Relaxed surfaces of Ti3Tc2Ga (P4/mmm)

Miller indices refer to the conventional cell with roughly a = 3.2 Å, c = 9.1 Å. A slab's termination, or an adsorbate's site, needn't be the most stable one. Unless it was free, the lattice is the bulk crystal's, which may come from another functional.

A (001) slab (2 Ga, 4 Tc and 6 Ti atoms), relaxed in r2SCAN with the first 6 atoms held:
12
Lattice="3.1583 0 0 0 3.1583 0 0 0 31.2467" pbc="T T F"
Tc 1.579 1.579 11.855
Ti 0 0 13.236
Ga 1.579 1.579 14.828
Ti 0 0 16.419
Tc 1.579 1.579 17.801
Ti 0 0 19.362
Ti 0 0 7.391
Tc 1.579 1.579 8.691
Ti 0 0 10.309
Tc 1.579 1.579 20.907
Ti 0 0 22.339
Ga 1.579 1.579 23.804

A (110) slab (5 Ga, 10 Tc and 15 Ti atoms), relaxed in r2SCAN:
30
Lattice="4.4664 0 0 0 9.0692 0 0 0 23.6329" pbc="T T F"
Ga 0 4.535 7.133
Ti 2.233 2.948 7.381
Ti 2.233 6.122 7.381
Ti 2.233 0 7.543
Tc 0 1.569 7.459
Tc 0 7.501 7.459
Ti 0 2.96 9.537
Ti 0 6.109 9.537
Ti 0 0 9.628
Tc 2.233 1.565 9.601
Ga 2.233 4.535 9.595
Tc 2.233 7.504 9.601
Ti 2.233 0 11.816
Tc 0 1.576 11.816
Ti 2.233 2.963 11.816
Ga 0 4.535 11.816
Ti 2.233 6.107 11.816
Tc 0 7.493 11.816
Ti 0 0 14.005
Tc 2.233 1.565 14.032
Ga 2.233 4.535 14.038
Tc 2.233 7.504 14.032
Ti 0 2.96 14.096
Ti 0 6.109 14.096
Ti 2.233 0 16.09
Tc 0 1.569 16.174
Tc 0 7.501 16.174
Ti 2.233 2.948 16.252
Ti 2.233 6.122 16.252
Ga 0 4.535 16.5

A (103) slab (5 Ga, 10 Tc and 15 Ti atoms), relaxed in r2SCAN:
30
Lattice="3.1583 0 0 0 13.1157 0 0 0 23.5512" pbc="T T F"
Ti 0 1.969 7.24
Ga 1.579 4.353 7.314
Ti 0 6.67 7.387
Tc 1.579 8.651 7.493
Tc 1.579 0.002 7.6
Ti 0 10.728 7.602
Ga 1.579 2.062 9.491
Tc 1.579 6.365 9.526
Ti 0 12.938 9.548
Ti 0 4.283 9.583
Ti 0 8.526 9.688
Tc 1.579 10.743 9.692
Tc 1.579 4.07 11.668
Ti 0 1.95 11.761
Ti 0 6.271 11.776
Ti 0 10.592 11.79
Ga 1.579 12.829 11.776
Tc 1.579 8.472 11.883
Tc 1.579 1.8 13.859
Ti 0 4.017 13.864
Tc 1.579 6.177 14.026
Ti 0 8.259 13.968
Ti 0 12.719 14.003
Ga 1.579 10.48 14.06
Ti 0 1.814 15.949
Tc 1.579 12.54 15.951
Tc 1.579 3.892 16.058
Ti 0 5.872 16.164
Ga 1.579 8.19 16.237
Ti 0 10.573 16.311

A (213) slab (9 Ga, 18 Tc and 27 Ti atoms), relaxed in r2SCAN:
54
Lattice="7.0621 0 0 -1.4124 10.0102 0 0 0 25.0049" pbc="T T F"
Ga 3.48 5.566 7.396
Ti 5.492 7.512 7.384
Ti 1.287 3.675 7.466
Ti 4.168 0.658 7.648
Tc 6.405 2.243 7.604
Tc 0.672 8.924 7.605
Ga 0.703 6.203 8.278
Ti 5.675 4.457 8.602
Ti 2.783 7.949 8.628
Tc 3.468 2.929 8.653
Tc 4.893 9.483 8.707
Ti 1.392 1.159 8.806
Tc 0.694 3.499 9.94
Ti 2.763 5.041 9.929
Ga 4.899 6.763 9.895
Ti 0.016 8.436 9.854
Tc 3.545 0.102 9.997
Ti 5.656 1.832 9.989
Tc 4.941 4.116 11.164
Ti -0.003 5.666 11.194
Ga 2.122 7.393 11.223
Ti 4.245 9.122 11.205
Tc 0.714 0.658 11.296
Ti 2.822 2.398 11.259
Tc 4.948 1.274 12.547
Ti 0 2.989 12.502
Tc 2.114 4.705 12.458
Ti 4.245 6.257 12.495
Ga -0.706 7.994 12.502
Ti 1.405 9.732 12.509
Ti 4.24 3.581 13.746
Tc -0.714 5.321 13.709
Ti 0.003 0.312 13.811
Tc 2.121 1.863 13.841
Ti 1.405 6.867 13.8
Ga 3.528 8.596 13.782
Ti 1.406 4.146 15.016
Tc 3.517 5.876 15.008
Ti 4.299 0.938 15.076
Tc 6.368 2.48 15.065
Ga 0.751 9.226 15.11
Ti 5.634 7.553 15.151
Ti 5.67 4.819 16.199
Tc 0.756 6.505 16.298
Ti 1.387 1.522 16.403
Tc 3.594 3.05 16.352
Ti 2.867 8.04 16.377
Ga 4.947 9.786 16.727
Tc 0.657 3.736 17.401
Ti 2.895 5.321 17.357
Tc 4.978 7.065 17.4
Ti 5.775 2.303 17.539
Ga 3.582 0.413 17.609
Ti 0.158 8.477 17.621

A (102) slab (10 Ga, 20 Tc and 30 Ti atoms), relaxed in r2SCAN:
60
Lattice="3.1583 0 0 0 22.1042 0 0 0 27.6581" pbc="T T F"
Ti 0 21.843 7.594
Tc 1.579 19.934 7.888
Ti 0 7.064 8.195
Tc 1.579 8.994 8.157
Ti 0 17.964 8.199
Ga 1.579 4.737 8.586
Ga 1.579 15.704 8.577
Ti 0 2.475 8.903
Ti 0 13.348 8.925
Tc 1.579 0.418 9.522
Tc 1.579 11.511 9.592
Ti 0 9.221 10.13
Ti 0 20.276 10.092
Tc 1.579 18.137 10.338
Tc 1.579 7.08 10.381
Ti 0 5.084 10.818
Ti 0 16.114 10.807
Ga 1.579 2.872 11.123
Ga 1.579 13.906 11.099
Ti 0 0.68 11.626
Ti 0 11.732 11.616
Tc 1.579 9.638 12.238
Tc 1.579 20.711 12.174
Ti 0 7.436 12.606
Ti 0 18.507 12.565
Tc 1.579 5.258 12.928
Tc 1.579 16.323 12.882
Ti 0 3.206 13.392
Ti 0 14.257 13.373
Ga 1.579 1.014 13.829
Ga 1.579 12.066 13.829
Ti 0 9.874 14.285
Ti 0 20.926 14.266
Tc 1.579 18.873 14.73
Tc 1.579 7.809 14.776
Ti 0 5.624 15.093
Ti 0 16.695 15.052
Tc 1.579 14.493 15.42
Tc 1.579 3.42 15.484
Ti 0 1.347 16.032
Ti 0 12.399 16.042
Ga 1.579 21.259 16.536
Ga 1.579 10.225 16.559
Ti 0 19.047 16.841
Ti 0 8.017 16.851
Tc 1.579 5.994 17.32
Tc 1.579 17.051 17.277
Ti 0 14.91 17.528
Ti 0 3.855 17.566
Tc 1.579 1.609 18.136
Tc 1.579 12.621 18.066
Ti 0 10.783 18.733
Ti 0 21.656 18.755
Ga 1.579 8.427 19.081
Ga 1.579 19.394 19.072
Ti 0 6.167 19.459
Tc 1.579 15.138 19.501
Ti 0 17.067 19.463
Tc 1.579 4.197 19.77
Ti 0 2.288 20.064

A (310) slab (11 Ga, 22 Tc and 33 Ti atoms), relaxed in r2SCAN:
66
Lattice="9.0692 0 0 0 9.9873 0 0 0 24.6873" pbc="T T F"
Ga 4.535 8.89 7.323
Ti 2.969 4.062 7.485
Ti 6.1 4.062 7.485
Ti 0 4.079 7.616
Tc 1.587 8.976 7.595
Tc 7.482 8.976 7.595
Ga 4.535 6.181 7.977
Ti 2.906 0.87 8.296
Ti 6.163 0.87 8.296
Ti 0 0.888 8.438
Tc 1.613 5.859 8.355
Tc 7.456 5.859 8.355
Ga 4.535 2.889 9.277
Tc 1.563 2.964 9.321
Tc 7.507 2.964 9.321
Ti 2.953 8.006 9.325
Ti 6.116 8.006 9.325
Ti 0 7.963 9.41
Ga 4.535 0.021 10.324
Ti 2.985 5.006 10.279
Ti 6.084 5.006 10.279
Tc 1.563 0.011 10.374
Tc 7.506 0.011 10.374
Ti 0 4.984 10.41
Ga 4.535 6.991 11.34
Ti 0 2.006 11.371
Ti 2.957 1.999 11.353
Ti 6.112 1.999 11.353
Tc 1.574 6.982 11.352
Tc 7.495 6.982 11.352
Tc 1.573 3.995 12.344
Ga 4.535 3.995 12.344
Tc 7.496 3.995 12.344
Ti 0 8.989 12.344
Ti 2.962 8.989 12.344
Ti 6.107 8.989 12.344
Tc 1.574 1.008 13.335
Ga 4.535 0.999 13.347
Tc 7.495 1.008 13.335
Ti 0 5.984 13.317
Ti 2.957 5.991 13.335
Ti 6.112 5.991 13.335
Ti 0 3.006 14.277
Tc 1.563 7.979 14.313
Tc 7.506 7.979 14.313
Ti 2.985 2.983 14.408
Ti 6.084 2.983 14.408
Ga 4.535 7.969 14.363
Ti 0 0.027 15.278
Tc 1.563 5.026 15.366
Tc 7.507 5.026 15.366
Ga 4.535 5.101 15.41
Ti 2.953 9.971 15.363
Ti 6.116 9.971 15.363
Ti 0 7.102 16.249
Tc 1.613 2.131 16.333
Tc 7.456 2.131 16.333
Ti 2.906 7.12 16.392
Ti 6.163 7.12 16.392
Ga 4.535 1.809 16.71
Ti 0 3.911 17.071
Tc 1.587 9.001 17.092
Tc 7.482 9.001 17.092
Ti 2.969 3.928 17.203
Ti 6.1 3.928 17.203
Ga 4.535 9.087 17.364

A (102) slab (5 Ga, 10 Tc and 15 Ti atoms), relaxed in r2SCAN with the first 11 atoms held:
30
Lattice="3.1583 0 0 0 11.0521 0 0 0 27.2548" pbc="T T F"
Ga 1.579 2.819 11.237
Ti 0 0.61 11.624
Tc 1.579 9.626 12.13
Ti 0 7.442 12.533
Tc 1.579 5.258 12.937
Ti 0 3.222 13.443
Ga 1.579 1.014 13.829
Ti 0 9.857 14.215
Tc 1.579 7.821 14.722
Ti 0 5.637 15.125
Tc 1.579 3.453 15.528
Ti 0 10.774 7.575
Tc 1.579 8.862 7.872
Ti 0 6.887 8.191
Ga 1.579 4.658 8.609
Ti 0 2.433 8.976
Tc 1.579 0.378 9.519
Ti 0 9.191 10.052
Tc 1.579 7.046 10.328
Ti 0 5.028 10.837
Ti 0 1.357 16.062
Ga 1.579 10.226 16.491
Ti 0 8.032 16.84
Tc 1.579 6.032 17.318
Ti 0 3.865 17.621
Tc 1.579 1.543 18.081
Ti 0 10.739 18.698
Ga 1.579 8.391 19.085
Ti 0 6.086 19.499
Tc 1.579 4.158 19.573

A (212) slab (16 Ga, 32 Tc and 48 Ti atoms), relaxed in r2SCAN:
96
Lattice="9.6034 0 0 -2.0773 13.9706 0 0 0 25.4881" pbc="T T F"
Ti -1.949 13.942 7.681
Ti 2.602 3.402 7.834
Tc -0.103 11.977 7.82
Tc 0.828 5.063 7.866
Ti 1.604 10.343 7.879
Ga 4.697 1.453 8.033
Ga 3.729 8.412 8.051
Ti 5.967 6.758 8.256
Ti 4.805 13.628 8.251
Tc 6.593 11.829 8.541
Tc 7.619 4.763 8.641
Tc 1.986 1.079 8.939
Ti 0 2.894 8.88
Ga 4.882 4.346 8.943
Ti -1.044 9.84 8.86
Tc 0.978 8.082 8.95
Ti 2.762 6.092 9.114
Ga 3.815 11.276 9.082
Ti 1.741 13.088 9.097
Ti 6.792 2.502 9.522
Ti 5.769 9.464 9.583
Tc 8.65 0.59 9.849
Tc 7.565 7.61 9.875
Ti -0.006 5.736 10.113
Ti -1.006 12.684 10.135
Tc 1.975 3.875 10.291
Tc 0.947 10.854 10.309
Ti 3.809 2.071 10.475
Ti 2.761 9.029 10.482
Ga 5.813 0.203 10.67
Ga 4.774 7.162 10.657
Ti 6.752 5.274 10.853
Ti 5.739 12.277 10.878
Tc 8.627 3.414 11.223
Tc 7.588 10.407 11.22
Ti 1.042 1.58 11.449
Ti 0.009 8.56 11.424
Tc 2.016 6.725 11.585
Tc 0.978 13.714 11.587
Ti 3.84 4.852 11.793
Ti 2.805 11.848 11.817
Ga 5.835 3.014 12.066
Ga 4.793 10.013 12.091
Ti 7.842 1.168 12.299
Ti 6.799 8.151 12.287
Tc 8.631 6.275 12.553
Tc 7.594 13.262 12.553
Ti 1.038 4.448 12.737
Ti 0.001 11.413 12.751
Tc 3.048 2.599 12.935
Tc 2.011 9.587 12.935
Ti 4.877 0.723 13.189
Ti 3.843 7.711 13.201
Ga 5.849 5.849 13.398
Ga 4.807 12.848 13.422
Ti 7.837 4.014 13.671
Ti 6.802 11.009 13.695
Tc 0.061 2.147 13.901
Tc -0.977 9.137 13.903
Ti 2.074 0.311 14.039
Ti 1.03 7.302 14.064
Tc 3.054 5.455 14.268
Tc 2.015 12.448 14.265
Ti 4.903 3.585 14.61
Ti 3.89 10.588 14.635
Ga 6.906 1.689 14.818
Ga 5.868 8.699 14.831
Ti 7.881 6.832 15.006
Ti 6.833 13.791 15.013
Tc 0.092 5.008 15.179
Tc -0.937 11.987 15.197
Ti 2.045 3.177 15.353
Ti 1.044 10.126 15.375
Tc 4.069 1.302 15.639
Tc 3.077 8.252 15.613
Ti 4.873 6.398 15.905
Ti 3.85 13.36 15.966
Ti 8.901 2.774 16.391
Ga 6.827 4.586 16.406
Ti 7.88 9.77 16.375
Tc 1.13 0.812 16.549
Tc 0.06 7.78 16.538
Ga 5.76 11.515 16.545
Ti 2.083 6.022 16.628
Ti 1.039 12.968 16.608
Tc 3.023 11.099 16.847
Tc 4.049 4.033 16.947
Ti 5.837 2.234 17.237
Ti 4.675 9.104 17.232
Ga 6.913 7.449 17.437
Ga 8.022 0.438 17.455
Ti -0.565 5.519 17.609
Tc 0.211 10.799 17.622
Tc 1.142 3.885 17.668
Ti -1.563 12.46 17.654
Ti 2.988 1.92 17.807

A (113) slab (12 Ga, 24 Tc and 36 Ti atoms), relaxed in r2SCAN:
72
Lattice="4.4664 0 0 0 22.5509 0 0 0 25.4775" pbc="T T F"
Ti 2.233 18.942 7.537
Ti 0 7.698 7.587
Ti 0 22.342 7.663
Ga 0 5.059 8.261
Ga 2.233 16.281 8.263
Tc 2.233 1.088 8.409
Tc 2.233 8.768 8.423
Tc 0 19.995 8.444
Tc 0 12.431 8.502
Ti 0 2.317 9.073
Ti 2.233 6.359 9.083
Ti 2.233 13.574 9.142
Ti 0 17.586 9.116
Ti 2.233 21.215 9.32
Ti 0 9.984 9.355
Ga 2.233 3.716 9.777
Ga 0 14.951 9.752
Tc 0 7.4 10.038
Tc 2.233 18.643 10.025
Tc 2.233 11.249 10.165
Tc 0 22.484 10.167
Ti 2.233 1.137 10.881
Ti 0 12.411 10.892
Ti 0 4.893 10.951
Ti 2.233 8.625 10.989
Ti 2.233 16.149 10.96
Ti 0 19.87 11.05
Tc 2.233 6.049 11.733
Ga 0 2.3 11.846
Ga 2.233 13.587 11.85
Tc 0 17.315 11.764
Tc 0 9.896 11.932
Tc 2.233 21.167 11.955
Ti 2.233 3.6 12.682
Ti 0 7.307 12.731
Ti 0 14.868 12.714
Ti 2.233 18.558 12.747
Ti 2.233 10.997 12.763
Ti 0 22.265 12.796
Tc 0 4.698 13.522
Tc 2.233 15.969 13.545
Ga 2.233 1.013 13.631
Ga 0 12.278 13.628
Tc 2.233 8.549 13.714
Tc 0 19.816 13.745
Ti 2.233 5.995 14.428
Ti 0 9.715 14.518
Ti 0 17.24 14.488
Ti 2.233 20.971 14.527
Ti 0 2.177 14.596
Ti 2.233 13.453 14.586
Tc 2.233 3.38 15.31
Tc 0 14.615 15.313
Tc 2.233 18.465 15.44
Tc 0 7.222 15.453
Ga 2.233 10.914 15.725
Ga 0 22.149 15.701
Ti 2.233 15.881 16.123
Ti 0 4.65 16.157
Ti 0 12.291 16.336
Ti 2.233 0.997 16.405
Ti 2.233 8.279 16.361
Ti 0 19.506 16.395
Tc 2.233 5.87 17.033
Tc 2.233 13.434 16.976
Tc 0 2.226 17.069
Tc 0 17.097 17.054
Ga 0 9.583 17.215
Ga 2.233 20.805 17.217
Ti 2.233 3.523 17.814
Ti 0 6.923 17.941
Ti 2.233 18.167 17.891

A (112) slab (6 Ga, 12 Tc and 18 Ti atoms), relaxed in r2SCAN:
36
Lattice="4.4664 0 0 0 10.1094 0 0 0 27.3177" pbc="T T F"
Ti 0 5.555 7.542
Tc 2.233 6.742 8.181
Ga 0 3.139 8.689
Ti 0 8.091 8.874
Ti 2.233 4.554 9.263
Tc 2.233 9.503 9.453
Ti 0 0.673 9.976
Tc 0 5.773 10.023
Ga 2.233 2.102 10.427
Ti 2.233 7.15 10.724
Ti 0 3.477 11.366
Tc 0 8.573 11.398
Tc 2.233 4.754 11.938
Ti 2.233 9.857 11.919
Ga 0 1.096 12.686
Ti 0 6.152 12.692
Ti 2.233 2.535 13.311
Tc 2.233 7.579 13.375
Tc 0 3.759 13.943
Ti 0 8.804 14.007
Ga 2.233 0.133 14.632
Ti 2.233 5.187 14.626
Ti 0 1.481 15.399
Tc 0 6.585 15.38
Tc 2.233 2.766 15.92
Ti 2.233 7.862 15.952
Ti 0 4.188 16.594
Ga 0 9.237 16.89
Ti 2.233 0.556 17.342
Tc 2.233 5.566 17.294
Tc 0 1.836 17.865
Ti 0 6.784 18.054
Ti 2.233 3.248 18.444
Ga 2.233 8.199 18.629
Tc 0 4.597 19.137
Ti 2.233 5.784 19.776

A (212) slab (8 Ga, 16 Tc and 24 Ti atoms), relaxed in r2SCAN with the first 18 atoms held:
48
Lattice="7.0621 0 0 1.4124 9.4989 0 0 0 25.2783" pbc="T T F"
Ga 7.768 5.8 10.721
Ti 2.825 7.529 10.922
Tc 4.943 9.058 11.186
Ti 5.65 1.26 11.396
Tc 0.706 2.961 11.605
Ti 2.825 4.49 11.869
Ga 4.943 6.22 12.07
Ti 7.062 7.949 12.271
Tc 2.119 9.478 12.534
Ti 2.825 1.68 12.744
Tc 4.943 3.381 12.954
Ti 7.062 4.91 13.217
Ga 2.119 6.64 13.418
Ti 4.237 8.369 13.619
Tc 4.943 0.399 13.883
Ti 7.062 2.1 14.093
Tc 2.119 3.801 14.302
Ti 4.237 5.33 14.566
Ti 0.051 0.111 7.667
Tc 2.23 1.697 7.783
Ti 4.1 3.102 7.841
Ga 6.334 4.874 8.052
Ti 1.37 6.739 8.276
Tc 3.388 8.277 8.533
Ti 4.169 0.428 8.821
Tc 6.31 2.14 8.93
Ti 1.442 3.679 9.135
Ga 3.551 5.426 9.133
Ti 5.623 7.105 9.52
Tc 7.745 8.651 9.837
Ti 1.419 0.887 10.12
Tc 3.529 2.548 10.289
Ti 5.611 4.075 10.507
Ga 6.374 7.078 14.807
Ti 1.466 8.799 15.019
Tc 2.125 0.823 15.177
Ti 4.245 2.502 15.405
Tc 6.41 4.248 15.616
Ti 1.472 5.771 15.938
Ga 3.617 7.368 16.397
Ti 5.628 9.227 16.363
Tc 6.466 1.18 16.551
Ti 1.4 2.913 16.655
Tc 3.581 4.595 16.826
Ti 5.798 5.956 17.208
Ga 7.761 7.947 17.45
Ti 1.557 0.194 17.603
Tc 3.419 1.736 17.629

A (001) slab (1 Ga, 2 Tc and 3 Ti atoms), relaxed in RPBE with the first 3 atoms held:
6
Lattice="3.1925 0 0 0 3.1925 0 0 0 22.2705" pbc="T T F"
Ti 0 0 6.125
Tc 1.596 1.596 7.442
Ti 0 0 9.073
Tc 1.596 1.596 10.617
Ti 0 0 12.064
Ga 1.596 1.596 13.595

A (001) slab with H added as an adsorbate (4 Ga, 1 H, 8 Tc and 12 Ti atoms), relaxed in RPBE with the first 12 atoms held:
25
Lattice="6.3849 0 0 0 6.3849 0 0 0 22.2705" pbc="T T F"
Ga 1.596 1.596 6.152
Ga 4.789 1.596 6.152
Ga 1.596 4.789 6.152
Ga 4.789 4.789 6.152
Ti 0 0 7.69
Ti 3.192 0 7.69
Ti 0 3.192 7.69
Ti 3.192 3.192 7.69
Tc 1.596 1.596 9.122
Tc 4.789 1.596 9.122
Tc 1.596 4.789 9.122
Tc 4.789 4.789 9.122
Ti 0.001 0.001 10.661
Ti 3.191 0.001 10.661
Ti 0.001 3.191 10.661
Ti 3.191 3.191 10.662
Tc 1.597 1.597 12.325
Tc 4.789 1.596 12.309
Tc 1.596 4.789 12.309
Tc 4.789 4.789 12.293
Ti 3.216 3.216 13.622
Ti 6.367 3.216 13.621
Ti 3.216 6.367 13.621
Ti 6.362 6.362 13.62
H 1.607 1.607 14.159

A (001) slab with H added as an adsorbate (4 Ga, 1 H, 8 Tc and 12 Ti atoms), relaxed in RPBE with the first 12 atoms held:
25
Lattice="6.3849 0 0 0 6.3849 0 0 0 22.2705" pbc="T T F"
Ga 1.596 1.596 6.152
Ga 4.789 1.596 6.152
Ga 1.596 4.789 6.152
Ga 4.789 4.789 6.152
Ti 0 0 7.69
Ti 3.192 0 7.69
Ti 0 3.192 7.69
Ti 3.192 3.192 7.69
Tc 1.596 1.596 9.122
Tc 4.789 1.596 9.122
Tc 1.596 4.789 9.122
Tc 4.789 4.789 9.122
Ti 0 0.013 10.706
Ti 3.192 0.011 10.668
Ti 0 3.18 10.706
Ti 3.192 3.181 10.668
Tc 1.597 1.596 12.324
Tc 4.788 1.596 12.324
Tc 1.592 4.789 12.278
Tc 4.793 4.789 12.278
Ti 3.192 0.034 13.593
Ti 3.192 3.159 13.593
Ti 0 3.334 13.737
Ti 0 6.243 13.737
H 0 4.789 15.04

A (001) slab with N added as an adsorbate (4 Ga, 1 N, 8 Tc and 12 Ti atoms), relaxed in RPBE with the first 12 atoms held:
25
Lattice="6.3849 0 0 0 6.3849 0 0 0 22.2705" pbc="T T F"
Ga 1.596 1.596 6.152
Ga 4.789 1.596 6.152
Ga 1.596 4.789 6.152
Ga 4.789 4.789 6.152
Ti 0 0 7.69
Ti 3.192 0 7.69
Ti 0 3.192 7.69
Ti 3.192 3.192 7.69
Tc 1.596 1.596 9.122
Tc 4.789 1.596 9.122
Tc 1.596 4.789 9.122
Tc 4.789 4.789 9.122
Ti 3.212 3.212 10.695
Ti 6.365 3.212 10.695
Ti 3.212 6.365 10.695
Ti 6.365 6.365 10.695
Tc 1.596 1.597 12.115
Tc 4.788 1.597 12.333
Tc 1.596 4.789 12.333
Tc 4.788 4.789 12.36
Ti 0.089 0.097 13.707
Ti 3.096 0.097 13.707
Ti 0.088 3.104 13.706
Ti 3.095 3.103 13.707
N 1.594 1.599 14.247

A (001) slab with Cl added as an adsorbate (1 Cl, 4 Ga, 8 Tc and 12 Ti atoms), relaxed in RPBE with the first 12 atoms held:
25
Lattice="6.3849 0 0 0 6.3849 0 0 0 22.2705" pbc="T T F"
Ga 1.596 1.596 6.152
Ga 4.789 1.596 6.152
Ga 1.596 4.789 6.152
Ga 4.789 4.789 6.152
Ti 0 0 7.69
Ti 3.192 0 7.69
Ti 0 3.192 7.69
Ti 3.192 3.192 7.69
Tc 1.596 1.596 9.122
Tc 4.789 1.596 9.122
Tc 1.596 4.789 9.122
Tc 4.789 4.789 9.122
Ti 0 0.011 10.706
Ti 3.192 0.011 10.661
Ti 0 3.181 10.706
Ti 3.192 3.182 10.661
Tc 1.593 1.596 12.331
Tc 4.792 1.596 12.331
Tc 1.588 4.789 12.278
Tc 4.797 4.789 12.278
Ti 3.192 0.02 13.585
Ti 3.192 3.173 13.585
Ti 0 3.296 13.752
Ti 0 6.282 13.752
Cl 0 4.789 15.805

A (001) slab with Cl added as an adsorbate (1 Cl, 4 Ga, 8 Tc and 12 Ti atoms), relaxed in RPBE with the first 12 atoms held:
25
Lattice="6.3849 0 0 0 6.3849 0 0 0 22.2705" pbc="T T F"
Ga 1.596 1.596 6.152
Ga 4.789 1.596 6.152
Ga 1.596 4.789 6.152
Ga 4.789 4.789 6.152
Ti 0 0 7.69
Ti 3.192 0 7.69
Ti 0 3.192 7.69
Ti 3.192 3.192 7.69
Tc 1.596 1.596 9.122
Tc 4.789 1.596 9.122
Tc 1.596 4.789 9.122
Tc 4.789 4.789 9.122
Ti 0 0 10.709
Ti 3.192 0 10.683
Ti 0 3.193 10.683
Ti 3.192 3.193 10.659
Tc 1.595 1.597 12.308
Tc 4.788 1.597 12.307
Tc 1.595 4.79 12.31
Tc 4.788 4.79 12.308
Ti 3.192 0.002 13.642
Ti 3.19 3.195 13.586
Ti 6.383 3.193 13.642
Ti 6.379 0.006 13.79
Cl 6.341 0.044 16.097

A (001) slab with OH added as an adsorbate (4 Ga, 1 H, 1 O, 8 Tc and 12 Ti atoms), relaxed in RPBE with the first 12 atoms held:
26
Lattice="6.3849 0 0 0 6.3849 0 0 0 22.2705" pbc="T T F"
Ga 1.596 1.596 6.152
Ga 4.789 1.596 6.152
Ga 1.596 4.789 6.152
Ga 4.789 4.789 6.152
Ti 0 0 7.69
Ti 3.192 0 7.69
Ti 0 3.192 7.69
Ti 3.192 3.192 7.69
Tc 1.596 1.596 9.122
Tc 4.789 1.596 9.122
Tc 1.596 4.789 9.122
Tc 4.789 4.789 9.122
Ti 3.194 3.206 10.656
Ti 6.383 3.206 10.713
Ti 3.193 6.371 10.656
Ti 6.383 6.371 10.713
Tc 1.586 1.596 12.266
Tc 4.794 1.596 12.271
Tc 1.595 4.789 12.322
Tc 4.802 4.789 12.332
Ti 3.202 3.223 13.567
Ti 3.202 6.355 13.568
Ti 0.026 0.154 13.779
Ti 0.026 3.041 13.779
O 0.077 1.597 15.308
H 5.653 1.597 15.852

A (001) slab with OH added as an adsorbate (4 Ga, 1 H, 1 O, 8 Tc and 12 Ti atoms), relaxed in RPBE with the first 12 atoms held:
26
Lattice="6.3849 0 0 0 6.3849 0 0 0 22.2705" pbc="T T F"
Ga 1.596 1.596 6.152
Ga 4.789 1.596 6.152
Ga 1.596 4.789 6.152
Ga 4.789 4.789 6.152
Ti 0 0 7.69
Ti 3.192 0 7.69
Ti 0 3.192 7.69
Ti 3.192 3.192 7.69
Tc 1.596 1.596 9.122
Tc 4.789 1.596 9.122
Tc 1.596 4.789 9.122
Tc 4.789 4.789 9.122
Ti 0 0 10.724
Ti 3.193 0 10.68
Ti -0.001 3.192 10.68
Ti 3.193 3.192 10.653
Tc 1.597 1.596 12.301
Tc 4.79 1.595 12.302
Tc 1.597 4.789 12.301
Tc 4.79 4.79 12.302
Ti 3.194 0 13.623
Ti 0.006 3.192 13.624
Ti 3.196 3.192 13.568
Ti 0.003 0 13.854
O 0.023 0 15.704
H 6.227 0 16.649
